Relaxed crystal structures

Cu2CdSiSe4 (Pmn21), relaxed in r2SCAN+rVV10:
{"group": "Pmn2_1", "cell": {"a": 7.978, "b": 6.77, "c": 6.545}, "sites": [["Cu", "4b", 0.2519, 0.176, 0], ["Cd", "2a", 0, 0.6513, 0.0052], ["Si", "2a", 0, 0.322, 0.5082], ["Se", "2a", 0, 0.2918, 0.1582], ["Se", "2a", 0, 0.6487, 0.6009], ["Se", "4b", 0.2282, 0.1566, 0.6359]]}

Cu2ZnSiTe4 (I-4), relaxed in r2SCAN+rVV10:
{"group": "I-4", "cell": {"a": 5.957, "c": 11.811}, "sites": [["Cu", "2a", 0, 0, 0], ["Cu", "2c", 0, 0.5, 0.25], ["Si", "2b", 0, 0, 0.5], ["Zn", "2d", 0, 0.5, 0.75], ["Te", "8g", 0.2455, 0.2573, 0.1237]]}
